Relaxed surfaces of Zr4N3 (C2/m)

Miller indices refer to the conventional cell with roughly a = 10.8 Å, b = 3.3 Å, c = 5.6 Å, beta = 100.7°. A slab's termination, or an adsorbate's site, needn't be the most stable one. Unless it was free, the lattice is the bulk crystal's, which may come from another functional.

A (100) slab (6 N and 8 Zr atoms), relaxed in RPBE with the first 7 atoms held:
14
Lattice="3.2858 0 0 0 5.6597 0 0 0 24.3034" pbc="T T F"
N 0 0.042 6.525
Zr 1.643 4.785 7.43
Zr 0 1.766 7.645
N 1.643 0.898 8.925
N 0 3.755 8.903
Zr 1.643 2.836 10.17
Zr 0 5.569 10.225
N 1.643 4.638 11.58
Zr 0 3.701 12.926
Zr 1.643 0.789 13
N 1.643 2.724 14.233
N 0 5.529 14.249
Zr 0 1.788 15.491
Zr 1.643 4.571 15.501

A (100) slab with H added as an adsorbate (1 H, 12 N and 16 Zr atoms), relaxed in RPBE with the first 14 atoms held:
29
Lattice="3.2858 5.6597 0 -3.2858 5.6597 0 0 0 24.3034" pbc="T T F"
N 0 0.042 6.525
N 0 5.701 6.525
Zr -1.643 4.785 7.43
Zr 1.643 4.785 7.43
Zr 0 1.766 7.645
Zr 0 7.425 7.645
N 0 3.755 8.903
N -1.643 6.557 8.925
N 1.643 6.557 8.925
N 0 9.414 8.903
Zr -1.643 2.836 10.17
Zr 1.643 2.836 10.17
Zr 0 5.569 10.225
Zr 0 11.229 10.225
N -1.643 4.644 11.582
N 1.643 4.644 11.582
Zr 0 3.708 12.919
Zr 0 9.37 12.934
Zr -1.644 6.454 12.999
Zr 1.643 6.454 12.999
N -1.648 8.393 14.243
N 1.648 8.393 14.243
N 0 11.198 14.235
N 0 5.532 14.251
Zr 0 1.789 15.481
Zr -1.641 4.581 15.499
Zr 1.64 4.581 15.499
Zr 0 7.452 15.484
H 0 3.654 16.502

A (100) slab with H added as an adsorbate (1 H, 12 N and 16 Zr atoms), relaxed in RPBE with the first 14 atoms held:
29
Lattice="3.2858 5.6597 0 -3.2858 5.6597 0 0 0 24.3034" pbc="T T F"
N 0 0.042 6.525
N 0 5.701 6.525
Zr -1.643 4.785 7.43
Zr 1.643 4.785 7.43
Zr 0 1.766 7.645
Zr 0 7.425 7.645
N 0 3.755 8.903
N -1.643 6.557 8.925
N 1.643 6.557 8.925
N 0 9.414 8.903
Zr -1.643 2.836 10.17
Zr 1.643 2.836 10.17
Zr 0 5.569 10.225
Zr 0 11.229 10.225
N -1.643 4.645 11.576
N 1.643 4.634 11.586
Zr -0.005 3.708 12.929
Zr 0.005 9.368 12.929
Zr -1.643 6.447 13
Zr 1.643 6.452 13.001
N -1.643 8.389 14.19
N 0.014 5.537 14.264
N 1.643 8.375 14.25
N -0.014 11.197 14.264
Zr 0.025 1.806 15.509
Zr -1.643 4.58 15.488
Zr 1.643 4.552 15.525
Zr -0.025 7.465 15.509
H -1.643 8.36 16.681
